Relaxed point defects in SnBrCl (Pnma)

Each is one defect in a periodic cell, named by the atoms that it adds and removes. Nearby atoms may have rearranged, and its site needn't be the most stable one. Unless it was free, the lattice is the bulk crystal's, which may come from another functional.

One interstitial Co atom (Br16Cl16CoSn16, charge -2, atomic moments summing to 1 μB), loosely relaxed in r2SCAN+rVV10:
49
Lattice="-8.3002 -8.3607 0 8.3002 -8.3607 0 -8.3002 0 9.8171" pbc="T T T"
Cl -1.203 -7.103 0.503
Cl -1.107 -15.877 0.551
Cl -1.284 -11.396 0.583
Cl -1.126 -3.23 0.657
Sn -6.611 -8.027 1.239
Sn 1.21 -11.409 1.474
Sn 1.521 -6.468 1.538
Br -3.853 -13.637 1.565
Br 4.277 -9.417 1.564
Br -4.038 -5.13 1.683
Sn 1.374 -3.547 1.661
Br -4.016 -9.494 1.914
Co -6.184 -9.892 2.896
Sn -2.943 -15.626 3.233
Br -0.005 -13.433 3.176
Br -0.073 -9.421 3.23
Sn -2.751 -7.131 3.345
Sn -2.916 -3.049 3.263
Br -0.207 -5.392 3.605
Br -8.362 -9.343 3.699
Sn -1.97 -11.425 3.966
Cl 2.873 -7.322 4.182
Cl -5.468 -7.087 4.188
Cl -5.413 -11.786 4.328
Cl -5.39 -3.035 4.272
Cl -3.087 -9.247 5.418
Cl -2.926 -5.19 5.434
Cl -2.976 -13.762 5.5
Cl -11.236 -9.341 5.478
Sn -5.849 -9.419 5.557
Br -0.364 -11.422 6.343
Sn -5.346 -1.048 6.366
Sn -5.361 -5.26 6.505
Sn -5.444 -13.532 6.636
Br -8.449 -7.289 6.594
Br -8.489 -11.533 6.674
Br -0.24 -7.33 6.734
Br -4.24 -11.589 8.04
Br -4.246 -7.18 8.095
Br -4.195 -3.084 8.07
Br -12.606 -7.379 8.2
Sn -9.692 -5.269 8.247
Sn -9.43 -9.348 8.34
Sn -9.575 -13.575 8.394
Sn -1.423 -9.305 8.386
Cl -7.125 -5.066 8.786
Cl -7.137 -1.309 8.955
Cl -7.049 -9.413 9.226
Cl -7.106 -13.476 9.268

One interstitial Co atom (Br16Cl16CoSn16, atomic moments summing to 1.1 μB), loosely relaxed in r2SCAN+rVV10:
49
Lattice="-8.3002 -8.3607 0 8.3002 -8.3607 0 -8.3002 0 9.8171" pbc="T T T"
Cl -1.24 -15.687 0.487
Cl -1.238 -7.289 0.485
Cl -1.265 -3.132 0.461
Cl -1.256 -11.487 0.568
Sn 1.216 -11.498 1.467
Sn -7.081 -7.361 1.516
Sn 1.223 -7.276 1.522
Br -4.166 -13.72 1.566
Br 4.193 -9.413 1.649
Br -4.169 -9.263 1.564
Sn 1.249 -3.138 1.565
Br -4.109 -5.224 1.652
Co -4.511 -11.494 2.39
Br -8.239 -9.43 3.133
Br 0.061 -5.208 3.13
Br 0.098 -13.637 3.153
Br 0.102 -9.347 3.156
Sn -2.976 -15.701 3.278
Sn -2.974 -7.309 3.278
Sn -2.976 -3.142 3.283
Sn -2.298 -11.507 3.578
Cl -5.399 -7.328 4.333
Cl 2.9 -7.325 4.327
Cl -5.396 -3.144 4.322
Cl -5.545 -11.513 4.445
Cl -2.898 -13.566 5.396
Cl -11.183 -9.403 5.408
Cl -2.906 -9.427 5.399
Cl -2.879 -5.219 5.409
Sn -5.369 -13.558 6.424
Sn -5.369 -9.435 6.425
Sn -5.314 -5.234 6.463
Sn -5.318 -1.038 6.469
Br -8.367 -11.497 6.583
Br -8.335 -7.334 6.585
Br -0.037 -7.298 6.596
Br -8.328 -3.123 6.585
Br -4.188 -11.506 8.062
Br -12.472 -7.33 8.055
Br -4.165 -7.31 8.059
Br -4.159 -3.143 8.08
Sn -9.491 -13.596 8.189
Sn -9.485 -9.383 8.181
Sn -1.189 -9.421 8.233
Sn -9.482 -5.196 8.24
Cl -7.041 -13.565 9.238
Cl -7.038 -9.436 9.233
Cl -7.032 -5.206 9.23
Cl -7.035 -1.076 9.24

One interstitial Co atom (Br16Cl16CoSn16, charge +2, atomic moments summing to 2.9 μB), loosely relaxed in r2SCAN+rVV10:
49
Lattice="-8.3002 -8.3607 0 8.3002 -8.3607 0 -8.3002 0 9.8171" pbc="T T T"
Cl -1.252 -15.628 0.534
Cl -1.25 -3.16 0.548
Cl -1.28 -11.722 0.696
Co -1.25 -9.415 0.696
Cl -1.259 -7.098 0.701
Br -3.68 -9.398 1.586
Br 4.165 -9.394 1.624
Sn -7.123 -7.339 1.586
Sn 1.18 -3.105 1.59
Br -4.156 -13.606 1.742
Sn 1.351 -11.654 1.675
Sn 1.384 -7.14 1.679
Br -4.146 -5.204 1.733
Br -0.07 -9.402 3.072
Sn -2.986 -15.682 3.229
Br -8.299 -9.397 3.185
Sn -2.992 -3.12 3.226
Br 0.118 -13.675 3.284
Br 0.124 -5.153 3.289
Sn -2.892 -11.59 3.492
Sn -2.887 -7.208 3.461
Cl -5.358 -11.397 4.34
Cl -5.354 -7.431 4.337
Cl 2.884 -7.408 4.364
Cl -5.42 -3.054 4.359
Cl -2.905 -13.645 5.471
Cl -11.236 -9.401 5.515
Cl -2.861 -9.406 5.471
Cl -2.91 -5.15 5.454
Sn -5.326 -13.589 6.521
Sn -5.304 -9.409 6.472
Sn -5.332 -5.234 6.491
Br -8.382 -11.411 6.557
Br -8.383 -7.415 6.615
Br -0.038 -7.334 6.588
Br -8.353 -3.127 6.593
Sn -5.525 -1.05 6.591
Sn -9.823 -9.433 7.7
Br -4.181 -11.53 8.122
Br -12.518 -7.327 8.125
Br -4.181 -7.284 8.106
Br -4.25 -3.145 8.121
Sn -9.488 -13.664 8.206
Sn -1.232 -9.414 8.219
Sn -9.493 -5.164 8.232
Cl -7.07 -1.053 9.247
Cl -7.048 -13.567 9.26
Cl -7.043 -5.244 9.277
Cl -7.353 -9.425 9.533

One interstitial Co atom (Br16Cl16CoSn16, charge +4, atomic moments summing to 2.9 μB), relaxed in r2SCAN+rVV10:
49
Lattice="-8.3002 -8.3607 0 8.3002 -8.3607 0 -8.3002 0 9.8171" pbc="T T T"
Co 2.787 -3.107 0.193
Cl -1.147 -15.756 0.472
Cl -1.177 -11.565 0.495
Cl -1.165 -7.205 0.454
Cl -1.346 -3.115 0.614
Sn 1.239 -7.462 1.437
Br -4.207 -13.32 1.508
Br -4.244 -9.707 1.543
Sn -7.041 -7.187 1.478
Sn 1.279 -11.496 1.736
Br 4.158 -9.415 1.741
Br -4.164 -5.183 1.801
Sn 0.724 -3.126 1.863
Br 0.038 -9.348 3.121
Br 0.118 -13.65 3.189
Sn -2.936 -11.524 3.28
Br -8.179 -9.483 3.347
Br 0.115 -5.137 3.318
Sn -3.009 -15.808 3.408
Sn -3.064 -3.1 3.427
Sn -2.977 -7.138 3.457
Cl -5.351 -11.505 4.392
Cl -5.412 -7.394 4.386
Cl 2.866 -7.328 4.403
Cl -5.441 -3.015 4.524
Cl -11.153 -9.256 5.43
Cl -2.887 -5.338 5.411
Cl -2.861 -13.657 5.487
Cl -2.852 -9.356 5.486
Br -8.415 -3.146 6.444
Sn -5.333 -13.502 6.497
Sn -5.325 -9.457 6.524
Sn -5.476 -5.426 6.48
Sn -5.358 -0.833 6.532
Br -8.307 -11.523 6.701
Br 0.152 -7.446 6.664
Br -8.203 -7.245 6.656
Sn -1.361 -9.468 7.929
Sn -9.639 -5.211 7.934
Br -4.045 -3.135 8.037
Br -4.093 -11.5 8.138
Br -4.212 -7.333 8.131
Br -12.485 -7.304 8.17
Sn -9.328 -13.619 8.361
Sn -9.415 -9.425 8.371
Cl -6.865 -1.375 9.212
Cl -6.909 -13.587 9.322
Cl -6.959 -9.432 9.331
Cl -6.893 -4.897 9.266
